Relaxed point defects in TiPIr (F-43m)

Each is one defect in a periodic cell, named by the atoms that it adds and removes. Nearby atoms may have rearranged, and its site needn't be the most stable one. Unless it was free, the lattice is the bulk crystal's, which may come from another functional.

P in place of one Ir atom (Ir15P17Ti16, charge -6), loosely relaxed in r2SCAN:
48
Lattice="-5.7701 5.7701 -5.7701 5.7701 5.7701 -5.7701 -5.7701 -5.7701 -5.7701" pbc="T T T"
P -6.195 5.281 -13.96
Ir -4.252 4.283 -12.933
Ti -11.337 0.188 -11.62
Ti -2.819 2.905 -11.561
P -2.88 5.797 -11.603
Ti -5.749 0.031 -11.549
P -2.803 0.041 -11.543
P -5.825 2.879 -11.529
Ir -4.297 1.466 -10.123
Ir -1.439 4.401 -10.131
P 0.78 0.824 -9.474
Ti -8.624 0.174 -8.833
Ti 0.194 2.964 -8.847
P -8.653 -2.815 -8.672
P -5.753 0.023 -8.674
Ti -2.885 0.021 -8.683
Ti -5.749 2.893 -8.687
P -2.799 2.889 -8.69
P -5.756 5.779 -8.678
Ti -2.872 5.792 -8.692
P 0.016 5.797 -8.663
P -2.886 -2.88 -8.598
Ti -0.024 8.617 -8.633
Ir -4.356 -1.369 -7.291
Ir -4.295 4.302 -7.29
Ir -1.4 7.167 -7.259
Ir -7.155 1.467 -7.213
Ir -1.479 1.497 -7.176
Ir 1.47 4.406 -7.2
P -5.699 -2.802 -5.849
P -2.89 -0.054 -5.764
Ti -5.74 0.035 -5.799
Ti -2.859 2.915 -5.798
P 0.024 2.894 -5.838
Ti 2.908 2.909 -5.817
P -5.748 2.954 -5.773
P -2.829 5.797 -5.836
Ti -0.018 -0.019 -5.739
Ti -3.529 -3.522 -5.123
Ir -4.307 1.476 -4.352
Ir 1.454 1.461 -4.364
Ir -1.388 4.32 -4.356
Ir 4.29 4.294 -4.404
Ir -1.402 -1.395 -4.286
P -2.827 -2.814 -2.911
Ti -2.868 0.039 -2.907
Ti 0.028 2.91 -2.923
Ir -1.435 1.474 -1.514

P in place of one Ir atom (Ir15P17Ti16, charge -1, atomic moments summing to 0.8 μB), loosely relaxed in r2SCAN:
48
Lattice="-5.7701 5.7701 -5.7701 5.7701 5.7701 -5.7701 -5.7701 -5.7701 -5.7701" pbc="T T T"
P -6.081 5.452 -14.089
Ir -7.207 1.464 -12.963
Ir -4.295 4.325 -12.956
P -8.56 0.032 -11.559
P -2.87 5.783 -11.572
Ti -2.894 8.644 -11.568
Ti -5.732 0.017 -11.548
P -2.878 0.008 -11.533
P -5.771 2.888 -11.525
Ti -2.846 2.912 -11.545
Ir -7.167 -1.415 -10.101
Ir -4.297 1.458 -10.099
Ir -7.22 4.315 -10.109
Ir -1.413 4.37 -10.103
Ir -1.51 10.026 -10.12
P 0.757 0.778 -9.718
Ti -8.694 0.181 -8.821
Ti 0.177 2.861 -8.825
Ti -5.756 -2.857 -8.664
P -8.648 -2.811 -8.656
Ti -5.734 2.897 -8.67
P -2.816 2.896 -8.654
Ti -2.856 5.784 -8.665
P -2.895 -2.896 -8.607
P -5.751 0.013 -8.645
Ti -2.917 -0.002 -8.644
P -8.588 2.945 -8.624
P 0.014 5.793 -8.646
Ti -0.004 8.618 -8.645
Ir -4.302 -1.44 -7.192
Ir -7.168 1.463 -7.224
Ir -1.449 1.474 -7.184
Ir -4.292 4.329 -7.247
Ir 1.465 4.364 -7.225
P -5.744 -2.798 -5.801
Ti -5.748 0.036 -5.781
P -2.882 -0.002 -5.754
P -5.762 2.898 -5.762
Ti -2.855 2.927 -5.776
P 0.013 2.898 -5.804
Ti 0.007 0.007 -5.722
Ti -3.079 -3.078 -5.553
Ir 1.449 1.448 -4.329
Ir -4.31 1.476 -4.333
Ti -2.876 0.03 -2.904
P 0.011 0.013 -2.913
Ir -1.451 1.475 -1.486
Ti -0.081 -0.075 -0.145

P in place of one Ir atom (Ir15P17Ti16, charge -3, atomic moments summing to 0.8 μB), loosely relaxed in r2SCAN:
48
Lattice="-5.7701 5.7701 -5.7701 5.7701 5.7701 -5.7701 -5.7701 -5.7701 -5.7701" pbc="T T T"
P -8.643 2.891 -14.347
P -5.921 5.503 -14.144
Ir -4.307 4.299 -12.955
P -2.875 5.777 -11.584
Ti -5.75 0.035 -11.524
P -2.815 0.017 -11.521
P -5.813 2.876 -11.524
Ti -2.819 2.891 -11.549
Ti -5.76 5.763 -11.492
Ti -2.862 8.671 -11.547
Ti -9.173 2.3 -10.958
Ir -7.2 -1.421 -10.098
Ir -4.275 1.446 -10.103
Ir -7.188 4.341 -10.071
Ir -1.426 4.39 -10.12
Ir -4.305 7.231 -10.115
Ir -1.434 10.051 -10.104
P 0.654 1.101 -9.771
Ti -8.778 0.184 -8.848
P -8.645 -2.834 -8.656
P -5.761 0.013 -8.663
Ti -2.859 -0.004 -8.653
Ti -5.752 2.867 -8.69
P -2.813 2.87 -8.665
Ti 0.085 3.019 -8.714
P -5.754 5.763 -8.696
Ti -2.864 5.789 -8.683
Ti 0.011 8.61 -8.65
P 0.021 5.81 -8.646
Ir -4.34 -1.398 -7.259
Ir -4.29 4.276 -7.292
Ir -7.203 1.441 -7.239
Ir -1.435 1.444 -7.166
Ir 1.481 4.404 -7.168
Ir -1.409 7.187 -7.232
P -5.708 -2.792 -5.857
P -2.808 5.733 -5.861
Ti -5.689 5.816 -5.914
P -2.877 -0.072 -5.769
Ti -5.751 0.032 -5.804
P -5.758 2.906 -5.787
Ti -2.862 2.887 -5.788
P 0.017 2.905 -5.787
Ir -4.307 1.458 -4.349
Ti -2.867 0.025 -2.905
Ti 0.021 2.917 -2.918
P -2.817 -2.795 -2.849
Ir -1.427 1.462 -1.511

P in place of one Ir atom (Ir15P17Ti16, charge -5, atomic moments summing to 0.8 μB), loosely relaxed in r2SCAN:
48
Lattice="-5.7701 5.7701 -5.7701 5.7701 5.7701 -5.7701 -5.7701 -5.7701 -5.7701" pbc="T T T"
P -6.082 5.423 -14.074
Ir -4.311 4.282 -12.938
Ti -11.368 0.159 -11.632
Ti -2.838 2.902 -11.558
P -2.885 5.786 -11.602
Ti -5.751 0.029 -11.548
P -2.812 0.028 -11.533
P -5.836 2.875 -11.525
Ti -9.27 2.265 -10.92
Ir -4.296 1.458 -10.116
Ir -1.448 4.393 -10.13
Ir -1.473 10.062 -10.126
P 0.849 0.889 -9.545
Ti -8.604 0.157 -8.819
Ti 0.169 2.975 -8.82
P -8.655 -2.818 -8.664
P -5.757 0.018 -8.669
Ti -2.901 0.013 -8.67
Ti -5.752 2.89 -8.685
P -2.811 2.882 -8.678
P -5.761 5.776 -8.678
Ti -2.871 5.792 -8.689
P 0.014 5.795 -8.66
Ti -0.005 8.616 -8.653
P -2.889 -2.886 -8.589
Ir -4.358 -1.377 -7.282
Ir -4.298 4.301 -7.286
Ir -1.396 7.176 -7.264
Ir -7.158 1.464 -7.205
Ir -1.474 1.463 -7.177
Ir 1.472 4.399 -7.194
P -5.721 -2.803 -5.847
P -2.891 -0.062 -5.761
Ti -5.742 0.03 -5.794
P -5.755 2.949 -5.775
Ti -2.865 2.909 -5.794
P 0.016 2.893 -5.831
Ti 2.904 2.907 -5.803
P -2.818 5.784 -5.844
Ti -0.006 -0.005 -5.731
Ir 1.456 1.457 -4.362
Ir -1.389 4.314 -4.353
Ir -1.401 -1.398 -4.292
Ir -4.313 1.474 -4.345
P -2.82 -2.814 -2.899
Ti -2.87 0.031 -2.908
Ti 0.026 2.906 -2.918
Ir -1.447 1.47 -1.51

One interstitial Ti atom (Ir36P36Ti37, charge +4), relaxed in r2SCAN:
109
Lattice="0 -5.7701 11.5401 11.5401 0 5.7701 -5.7701 11.5401 0" pbc="T T T"
Ir 1.438 1.444 1.433
Ir -1.441 4.325 1.441
P 0.005 -0.004 2.854
Ti 2.899 -0.002 2.863
Ti -0.002 2.875 2.866
P 2.879 2.872 2.88
Ti -2.882 5.782 2.877
P -0.012 5.768 2.887
Ti 2.866 5.761 2.891
P -2.866 8.639 2.87
Ti 0.003 8.654 2.892
P 0 11.536 2.887
Ir 1.477 -1.471 4.296
Ir 4.318 1.438 4.331
Ir 1.438 4.326 4.327
Ir -1.434 7.207 4.336
Ir 4.32 7.206 4.322
Ir 1.444 10.098 4.328
Ir -1.439 1.447 4.365
Ti 0.097 -0.094 5.674
P 0.034 2.93 5.733
P 2.91 -0.006 5.767
Ti 5.78 -0.002 5.77
P 8.657 -0.006 5.761
Ti 2.892 2.872 5.778
P 5.755 2.864 5.784
Ti 8.658 2.866 5.774
P -2.886 5.793 5.769
Ti 0.001 5.787 5.785
P 2.876 5.772 5.782
Ti 5.75 5.764 5.778
P 8.649 5.76 5.79
P 5.764 8.643 5.762
Ti -2.862 8.651 5.774
P 0.004 8.663 5.773
Ti 2.886 8.656 5.768
Ir 4.331 -1.431 7.219
Ti -1.444 1.437 7.21
Ir 1.4 1.44 7.212
Ir 7.222 1.437 7.22
Ir -1.441 4.297 7.217
Ir 4.311 4.321 7.214
Ir -4.323 7.215 7.215
Ir 1.439 7.224 7.218
Ir 7.219 7.212 7.196
Ir 4.333 10.104 7.206
Ti -0.004 -2.901 8.647
P 2.887 -2.878 8.646
Ti 2.899 0.008 8.65
Ti 8.673 0.003 8.639
Ti 5.762 2.883 8.645
P 8.652 2.885 8.632
P 5.754 5.784 8.639
Ti 5.778 8.649 8.634
Ti 5.779 -2.865 8.665
P 0.037 -0.043 8.696
P 5.773 0.01 8.656
P -2.924 2.926 8.691
P 2.899 2.886 8.661
Ti 0.09 2.981 8.749
Ti -2.875 5.789 8.653
P 0.002 5.804 8.662
Ti 2.894 5.791 8.661
P 2.895 8.663 8.652
Ir 1.442 -1.441 10.097
Ir 7.215 -1.436 10.101
Ir -1.444 1.439 10.055
Ir 4.326 1.442 10.102
Ir -4.326 4.327 10.092
Ir 1.471 4.364 10.13
Ir 7.185 4.358 10.069
Ir -1.444 7.227 10.093
Ir 4.332 7.231 10.103
P -0.011 -2.891 11.532
Ti 2.876 -2.877 11.533
P 2.875 0.007 11.543
P 8.617 -0.041 11.502
Ti -2.872 2.878 11.546
P 5.745 2.885 11.538
Ti 8.567 2.981 11.452
Ti -5.761 5.762 11.522
P -2.875 5.773 11.535
Ti 5.76 5.779 11.542
P 5.777 8.635 11.537
P 5.765 -2.88 11.551
Ti 8.663 -2.897 11.553
Ti -0.009 0.003 11.552
Ti 5.753 0.005 11.552
P 0.001 2.884 11.562
Ti 2.889 2.884 11.558
Ti 0.002 5.792 11.553
P 2.898 5.784 11.559
Ir 7.214 -4.316 12.99
Ir 4.317 -1.436 12.979
Ir 10.101 -1.404 12.985
Ir 1.433 1.437 12.983
Ir 7.249 1.443 12.983
Ir -1.436 4.324 12.971
Ir 4.335 4.32 12.989
Ti 5.748 -2.896 14.426
P 8.652 -2.912 14.43
P 5.737 -0.009 14.428
P 2.875 2.879 14.428
Ti 5.753 2.869 14.423
Ti 2.886 5.762 14.427
P 5.769 5.764 14.414
Ti 8.56 -0.095 14.518
Ir 10.104 -4.329 15.858
Ir 7.182 -1.474 15.897

Ti in place of one Ir atom (Ir35P36Ti37, charge +4, atomic moments summing to 0.9 μB), loosely relaxed in r2SCAN:
108
Lattice="0 -5.7701 11.5401 11.5401 0 5.7701 -5.7701 11.5401 0" pbc="T T T"
P -2.874 5.748 0.007
Ti 0.331 0.33 0.331
Ir -1.403 4.281 1.463
Ti 2.706 0.179 2.709
Ti 0.178 2.722 2.713
P -0.03 -0.032 2.893
P 5.737 0.012 2.881
P 2.888 2.901 2.898
Ti -2.865 5.75 2.881
P -0.002 5.756 2.883
Ti 2.872 5.78 2.881
P -2.886 8.671 2.879
Ti -0.008 8.68 2.89
Ir 1.465 -1.401 4.274
Ir 4.285 1.415 4.287
Ir -1.392 1.465 4.273
Ir 1.416 4.303 4.29
Ir -1.438 7.221 4.316
Ir 4.33 7.266 4.331
Ir 1.497 10.114 4.334
Ti -2.854 2.876 5.745
Ti -2.888 8.67 5.745
Ti 0.023 0.015 5.763
P 2.871 0.001 5.755
Ti 5.734 -0.007 5.752
P 8.579 0.059 5.821
P 0.004 2.881 5.756
Ti 2.862 2.867 5.765
P 5.743 2.864 5.751
Ti 8.66 2.892 5.771
P 2.859 5.742 5.761
Ti 5.761 5.745 5.761
P -2.88 5.766 5.757
Ti -0.012 5.751 5.757
Ti 2.813 8.583 5.848
P 5.827 8.568 5.826
P -5.754 8.667 5.751
P -0.021 8.653 5.772
Ir 4.318 -1.442 7.208
Ir 1.44 1.441 7.222
Ir 7.197 1.448 7.209
Ir -1.448 4.326 7.217
Ir 4.314 4.32 7.196
Ir -4.314 7.225 7.198
Ir 1.411 7.191 7.238
Ir 7.227 7.194 7.217
Ir 4.34 10.108 7.18
P 8.672 2.876 8.646
P 5.765 5.751 8.645
Ti 0.015 -2.87 8.661
P 2.879 -2.881 8.673
Ti 5.74 -2.887 8.676
P 0.018 -0.004 8.674
Ti 2.882 -0.013 8.675
P 5.752 -0.002 8.654
Ti 8.663 0.004 8.654
P -2.864 2.881 8.662
Ti 0.003 2.888 8.672
P 2.874 2.883 8.666
Ti 5.758 2.88 8.651
Ti -2.878 5.77 8.661
P -0.023 5.771 8.678
Ti 2.882 5.757 8.664
P 2.885 8.659 8.664
Ti 5.779 8.656 8.654
Ir 1.467 -1.48 10.145
Ir 7.215 -1.434 10.084
Ir -1.438 1.441 10.12
Ir 4.32 1.446 10.11
Ir -4.352 4.335 10.113
Ir 1.438 4.339 10.124
Ir 7.219 4.319 10.09
Ir -1.501 7.24 10.143
Ir 4.34 7.218 10.088
P -0.028 -2.873 11.51
P 5.736 -2.868 11.532
Ti 8.668 -2.865 11.525
P 2.878 -0.009 11.549
Ti 5.758 -0.017 11.534
P 8.681 0 11.517
Ti -2.87 2.888 11.549
P 5.776 2.88 11.525
P -2.876 5.738 11.512
P 2.892 5.779 11.53
Ti 5.779 5.762 11.517
Ti 0.017 -0.005 11.563
P -0.009 2.901 11.563
Ti 2.893 2.895 11.555
Ti -0.015 5.793 11.551
Ti 2.711 -3.045 11.722
Ir 7.194 -4.289 12.957
Ir 4.283 -1.462 12.967
Ir 10.125 -1.44 12.979
Ir 7.248 1.414 12.958
Ir 1.433 1.45 12.988
Ir 4.345 4.343 13.047
Ir -1.482 4.375 13.013
P 5.834 5.833 14.349
Ti 5.751 -2.886 14.412
P 8.671 -2.867 14.424
P 5.763 -0.024 14.408
Ti 8.681 -0.012 14.431
Ti 5.858 2.808 14.355
P 2.865 2.875 14.408
Ti 2.82 5.859 14.359
Ir 10.118 -4.345 15.88
Ir 7.209 -1.453 15.863
Ti 4.51 4.505 16.044

One interstitial Ti atom (Ir36P36Ti37, charge +3, atomic moments summing to 0.9 μB), relaxed in r2SCAN:
109
Lattice="0 -5.7701 11.5401 11.5401 0 5.7701 -5.7701 11.5401 0" pbc="T T T"
Ir 1.438 1.442 1.434
Ir -1.442 4.323 1.441
P -0.001 -0.005 2.855
Ti 2.899 -0.004 2.861
Ti 0 2.877 2.868
P 2.88 2.874 2.877
Ti -2.886 5.778 2.873
P -0.009 5.766 2.883
Ti 2.874 5.763 2.884
P -2.869 8.637 2.865
Ti 0.004 8.653 2.886
Ir 1.477 -1.472 4.291
Ir 4.319 1.436 4.326
Ir 1.443 4.328 4.321
Ir -1.437 7.204 4.328
Ir 4.32 7.208 4.321
Ir 1.442 10.097 4.325
Ir -1.446 1.444 4.358
Ti 0.09 -0.09 5.671
P 0.034 2.923 5.707
P 2.908 -0.008 5.762
Ti 5.776 -0.004 5.767
P 8.653 -0.006 5.764
Ti 2.89 2.871 5.772
P 5.751 2.863 5.782
Ti 8.653 2.866 5.777
P -2.89 5.791 5.764
Ti -0.004 5.78 5.778
P 2.875 5.77 5.775
Ti 5.747 5.762 5.777
P 8.647 5.76 5.789
Ti -2.868 8.647 5.766
P 5.761 8.646 5.762
P 0 8.656 5.766
Ti 2.883 8.653 5.767
Ir 4.326 -1.438 7.211
Ir 1.41 1.426 7.198
Ir 7.215 1.435 7.219
Ti -1.41 1.468 7.244
Ir -1.456 4.297 7.2
Ir 4.307 4.319 7.212
Ir -4.328 7.215 7.212
Ir 1.434 7.214 7.21
Ir 7.214 7.211 7.195
Ir 4.327 10.102 7.207
Ti -0.005 -2.898 8.648
P 2.885 -2.884 8.645
Ti 2.899 0.004 8.646
Ti 5.757 2.88 8.644
P 8.648 2.881 8.632
Ti -2.879 5.782 8.647
P 5.748 5.784 8.637
Ti 5.773 8.649 8.634
P 2.882 8.655 8.646
Ti 5.768 -2.884 8.652
P 0.041 -0.061 8.699
P 5.767 -0.003 8.651
Ti 8.658 -0.007 8.651
P -2.947 2.922 8.692
P 2.887 2.88 8.657
Ti 0.087 2.968 8.745
P -0.003 5.781 8.654
Ti 2.892 5.789 8.662
Ir 1.446 -1.446 10.1
Ir 7.204 -1.447 10.091
Ir -1.456 1.426 10.067
Ir 4.325 1.44 10.097
Ir -4.331 4.331 10.097
Ir 1.485 4.373 10.142
Ir 7.179 4.358 10.065
Ir -1.449 7.215 10.088
Ir 4.329 7.234 10.101
Ti 8.563 2.971 11.448
P -0.009 -2.893 11.534
Ti 2.881 -2.884 11.533
P 5.761 -2.887 11.54
Ti 8.654 -2.88 11.544
P 2.88 0.004 11.54
Ti 5.765 -0.004 11.539
P 8.612 -0.037 11.496
Ti -2.876 2.877 11.545
P -0.001 2.879 11.55
P 5.744 2.882 11.537
P -2.879 5.77 11.534
Ti 5.757 5.78 11.539
P 5.772 8.64 11.536
Ti -0.008 0 11.552
Ti 2.892 2.885 11.555
Ti 0.006 5.79 11.55
P 2.899 5.79 11.56
Ir 7.214 -4.313 12.991
Ir 4.321 -1.438 12.977
Ir 10.098 -1.401 12.981
Ir 1.434 1.437 12.979
Ir 7.244 1.442 12.977
Ir -1.436 4.322 12.969
Ir 4.335 4.324 12.99
Ti 5.751 -2.894 14.425
P 8.651 -2.905 14.427
P 5.74 -0.007 14.423
P 2.876 2.88 14.424
Ti 5.756 2.873 14.424
P 0 5.766 14.422
Ti 2.885 5.766 14.426
P 5.767 5.766 14.417
Ti 8.56 -0.09 14.513
Ir 10.101 -4.327 15.86
Ir 7.179 -1.474 15.9
Ti 5.772 5.763 17.298

One interstitial Ir atom (Ir37P36Ti36, charge +3), relaxed in r2SCAN:
109
Lattice="0 -5.7701 11.5401 11.5401 0 5.7701 -5.7701 11.5401 0" pbc="T T T"
P -2.885 5.766 0.003
Ir -1.44 4.329 1.441
Ir 1.434 1.446 1.459
P -0.005 -0.001 2.877
Ti 2.901 -0.009 2.87
Ti -0.001 2.889 2.888
P 2.892 2.886 2.879
Ti -2.884 5.781 2.87
P 0.005 5.774 2.875
P -2.866 8.635 2.864
Ti 0.004 8.651 2.886
P 0.001 11.536 2.885
Ir 1.48 -1.481 4.289
Ir 4.316 1.434 4.335
Ir 1.466 4.35 4.301
Ir -1.434 7.198 4.331
Ir 4.337 7.222 4.316
Ir 1.444 10.098 4.327
Ir -1.443 1.446 4.398
Ti 0.083 -0.085 5.685
P 0.079 2.962 5.689
P 2.89 -0.005 5.769
Ti 5.773 -0.003 5.773
P 8.651 -0.001 5.768
Ti 11.522 0.02 5.787
Ti 2.88 2.881 5.765
P 5.748 2.862 5.787
Ti 8.652 2.871 5.784
P -2.885 5.777 5.769
Ti 0.004 5.764 5.768
P 2.886 5.779 5.761
Ti 5.751 5.766 5.777
Ti -2.869 8.641 5.766
P -0.002 8.654 5.766
Ti 2.887 8.654 5.77
P 5.757 8.661 5.771
Ir 4.315 -1.436 7.21
Ir -1.441 1.441 7.212
Ir 1.371 1.441 7.211
Ir 7.218 1.436 7.228
Ir -1.442 4.258 7.212
Ir 4.305 4.321 7.212
Ir -4.326 7.214 7.215
Ir 1.433 7.205 7.204
Ir 7.22 7.214 7.189
Ir 4.319 10.108 7.22
P 5.759 -0.008 8.649
Ti 5.758 2.886 8.644
P 8.655 2.882 8.645
P 5.748 5.788 8.634
Ti -0.018 8.639 8.636
P 2.875 8.65 8.643
Ti 5.775 8.647 8.635
Ti 0.005 -2.885 8.656
P 2.888 -2.894 8.658
P 0.079 -0.082 8.733
Ti 2.884 0 8.657
Ti 8.654 -0.003 8.663
P 2.889 2.88 8.655
P -2.966 2.962 8.731
Ti 0.086 2.967 8.738
Ti -2.885 5.766 8.653
P -0.002 5.774 8.651
Ti 2.896 5.791 8.659
Ir -1.443 1.442 10.022
Ir 1.467 -1.464 10.121
Ir 7.188 -1.463 10.076
Ir 4.327 1.442 10.097
Ir -4.348 4.354 10.12
Ir 1.482 4.366 10.132
Ir 7.176 4.367 10.059
Ir -1.444 7.197 10.089
Ir 4.328 7.237 10.106
P 0.002 -2.891 11.546
P 5.764 -2.896 11.536
Ti 8.656 -2.877 11.546
P 8.576 -0.081 11.461
Ti 0.001 -0.002 11.537
P 2.891 -0.005 11.543
Ti 5.776 0.002 11.536
Ti -2.881 2.887 11.532
P 0 2.881 11.544
P 5.759 2.883 11.54
Ti 8.573 2.97 11.457
P -2.889 5.773 11.548
Ti 5.76 5.784 11.54
P 5.771 8.648 11.543
Ti 2.907 -2.906 11.561
Ti 2.9 2.888 11.554
Ti 0.011 5.784 11.555
P 2.902 5.787 11.56
Ir 7.223 -4.313 12.991
Ir 4.344 -1.434 12.979
Ir 10.103 -1.372 12.987
Ir 1.437 1.446 12.968
Ir 7.283 1.444 12.979
Ir -1.432 4.319 12.968
Ir 4.344 4.324 12.99
Ti 5.757 -2.9 14.432
P 8.656 -2.893 14.428
Ti 2.903 0.02 14.403
P 5.761 0.001 14.423
P 2.882 2.886 14.423
Ti 5.779 2.887 14.427
Ti 2.891 5.768 14.428
P 5.763 5.778 14.431
Ti 8.57 -0.085 14.506
Ir 10.097 -4.313 15.863
Ir 7.175 -1.479 15.906

One Ti vacancy (Ir36P36Ti35, charge -4), relaxed in r2SCAN:
107
Lattice="0 -5.7701 11.5401 11.5401 0 5.7701 -5.7701 11.5401 0" pbc="T T T"
Ir -1.445 4.343 1.448
Ir 1.515 1.515 1.513
P 0.002 -0.001 2.798
Ti 2.881 0.002 2.875
Ti 0.005 2.874 2.872
P 2.881 2.879 2.878
Ti -2.884 5.769 2.888
P -0.003 5.76 2.886
Ti 2.889 5.768 2.888
P -2.888 8.653 2.884
Ti 0.003 8.655 2.887
P -0.003 11.536 2.885
Ir 1.452 -1.444 4.342
Ir -1.445 1.45 4.34
Ir 4.339 1.454 4.336
Ir 1.449 4.334 4.335
Ir -1.439 7.212 4.332
Ir 4.323 7.201 4.325
Ir 1.431 10.095 4.326
Ti 0.006 0.001 5.749
P 2.894 -0.002 5.76
Ti 5.794 0.003 5.772
P 8.738 0.001 5.769
Ti -2.882 2.884 5.773
P -0.001 2.883 5.761
Ti 2.894 2.89 5.767
P 5.777 2.895 5.772
Ti 8.668 2.881 5.769
P -2.886 5.769 5.778
Ti 0.003 5.77 5.772
P 2.884 5.777 5.771
Ti 5.772 5.793 5.776
P 8.653 5.769 5.772
P -5.769 8.654 5.769
Ti -2.883 8.656 5.773
P 0.006 8.653 5.769
Ti 2.898 8.667 5.775
P 5.768 8.736 5.772
Ir 4.334 -1.438 7.214
Ir 1.448 1.447 7.208
Ir 7.2 1.455 7.219
Ir -1.435 4.323 7.209
Ir 4.326 4.335 7.219
Ir -4.323 7.218 7.202
Ir 1.439 7.207 7.221
Ir 7.216 7.201 7.222
Ir 4.257 10.027 7.288
P 0 -0.01 8.643
Ti 8.669 0.003 8.643
Ti -0.001 -2.894 8.663
P 2.883 -2.889 8.654
Ti 5.774 -2.886 8.659
Ti 2.888 -0.001 8.652
P 5.776 0.002 8.653
P -2.895 2.887 8.661
Ti -0.004 2.879 8.653
P 2.881 2.885 8.653
Ti 5.774 2.891 8.658
P 8.657 2.885 8.655
Ti -2.897 5.768 8.668
P -0.012 5.768 8.656
Ti 2.883 5.775 8.664
P 5.768 5.778 8.666
P 2.889 8.661 8.651
Ti 5.769 8.667 8.652
Ir -4.255 4.255 10.027
Ir 1.449 -1.426 10.088
Ir 7.206 -1.442 10.103
Ir -1.436 1.434 10.089
Ir 4.326 1.447 10.096
Ir 1.437 4.325 10.097
Ir 7.211 4.33 10.105
Ir -1.43 7.219 10.094
Ir 4.319 7.207 10.11
P -0.002 -2.972 11.538
Ti 2.872 -2.897 11.54
P 5.759 -2.885 11.537
Ti 8.651 -2.884 11.542
Ti 0.001 -0.021 11.539
P 2.882 -0.01 11.536
Ti 5.768 0.004 11.539
P 8.652 0.001 11.529
Ti -2.895 2.892 11.54
P -0.012 2.872 11.541
Ti 2.882 2.885 11.544
P 5.765 2.886 11.548
P -2.973 5.766 11.541
Ti -0.021 5.767 11.542
P 2.871 5.766 11.549
Ti 5.769 5.771 11.564
Ir 7.202 -4.32 12.978
Ir 4.333 -1.434 12.984
Ir 10.093 -1.433 12.971
Ir 1.443 1.438 12.982
Ir 7.215 1.44 12.976
Ir -1.428 4.321 12.987
Ir 4.318 4.324 12.97
Ti 5.772 -2.879 14.426
P 8.655 -2.889 14.427
P 5.766 0.008 14.424
Ti 8.656 0 14.42
P 2.882 2.883 14.428
Ti 5.77 2.898 14.439
Ti 2.894 5.773 14.439
P 5.765 5.768 14.511
Ir 10.026 -4.25 15.796
Ir 7.207 -1.428 15.863

One Ir vacancy (Ir35P36Ti36, charge -3), relaxed in r2SCAN:
107
Lattice="0 -5.7701 11.5401 11.5401 0 5.7701 -5.7701 11.5401 0" pbc="T T T"
Ti 0.246 0.241 0.244
Ir -1.428 4.309 1.434
Ti 2.648 0.238 2.646
Ti 0.242 2.641 2.645
P 0.05 0.042 2.837
P 2.833 2.838 2.841
P 5.742 0.001 2.884
Ti -2.865 5.747 2.875
P -0.003 5.74 2.882
P -2.887 8.678 2.881
Ti -0.017 8.678 2.878
Ir 1.437 -1.427 4.309
Ir -1.43 1.436 4.314
Ir 4.308 1.449 4.312
Ir 1.446 4.314 4.316
Ir -1.441 7.211 4.324
Ir 4.324 7.207 4.322
Ir 1.444 10.101 4.327
P 2.881 -0.004 5.743
P -0.007 2.885 5.747
Ti -2.888 8.67 5.749
P 0.016 -2.871 5.754
Ti 0.017 0.014 5.755
Ti 5.752 0.004 5.752
P 8.683 -0.003 5.766
Ti -2.866 2.875 5.759
Ti 2.865 2.864 5.755
P 5.754 2.867 5.753
Ti 8.672 2.865 5.78
P 8.662 5.747 5.78
P -2.887 5.771 5.768
Ti 0.004 5.755 5.757
P 2.866 5.756 5.753
Ti 5.768 5.756 5.763
P -0.002 8.653 5.768
Ti 2.9 8.67 5.774
P 5.772 8.673 5.767
Ir 4.327 -1.443 7.213
Ir 1.437 1.439 7.241
Ir 7.19 1.442 7.206
Ir -1.45 4.333 7.22
Ir 4.315 4.319 7.205
Ir -4.327 7.219 7.189
Ir 1.442 7.213 7.212
Ir 7.216 7.18 7.207
Ir 4.346 10.108 7.212
Ti 8.674 0.011 8.636
P 8.683 2.877 8.65
P 5.77 5.761 8.647
P 2.894 8.667 8.636
Ti 5.792 8.669 8.632
Ti 0.019 -2.897 8.67
P 2.881 -2.883 8.683
Ti 5.758 -2.889 8.669
P 0.009 -0.014 8.675
Ti 2.877 -0.019 8.674
P 5.768 -0.003 8.651
P -2.9 2.894 8.67
Ti -0.007 2.886 8.667
P 2.876 2.881 8.66
Ti 5.766 2.878 8.653
Ti -2.896 5.788 8.671
P -0.019 5.785 8.665
Ti 2.886 5.771 8.653
Ir 1.435 -1.454 10.116
Ir 7.221 -1.436 10.091
Ir -1.446 1.442 10.111
Ir 4.325 1.438 10.105
Ir -4.321 4.34 10.112
Ir 1.434 4.342 10.103
Ir 7.216 4.32 10.095
Ir -1.455 7.216 10.111
Ir 4.336 7.222 10.085
P 5.743 -2.881 11.537
Ti 8.669 -2.879 11.537
P 2.877 -0.031 11.545
Ti 5.761 -0.019 11.549
P 8.666 0.009 11.528
Ti 2.882 2.893 11.544
P 5.769 2.879 11.543
P 2.889 5.775 11.54
Ti 5.777 5.772 11.533
P 0.051 -2.933 11.586
Ti 0.011 -0.015 11.56
Ti -2.897 2.9 11.559
P -0.018 2.9 11.555
P -2.938 5.817 11.585
Ti -0.015 5.794 11.559
Ti 2.647 -3.124 11.786
Ir 7.241 -4.319 12.984
Ir 4.316 -1.452 12.991
Ir 10.109 -1.438 12.983
Ir 7.217 1.439 12.986
Ir 1.437 1.472 12.983
Ir -1.459 4.35 12.975
Ir 4.332 4.332 12.986
Ti 5.756 -2.903 14.413
P 8.673 -2.898 14.434
Ti 2.865 -0.016 14.41
P 5.759 -0.016 14.414
Ti 8.663 -0.007 14.432
P 2.879 2.883 14.425
Ti 5.779 2.899 14.442
Ti 2.905 5.781 14.443
P 5.774 5.77 14.454
Ir 10.119 -4.322 15.882
Ir 7.215 -1.455 15.863
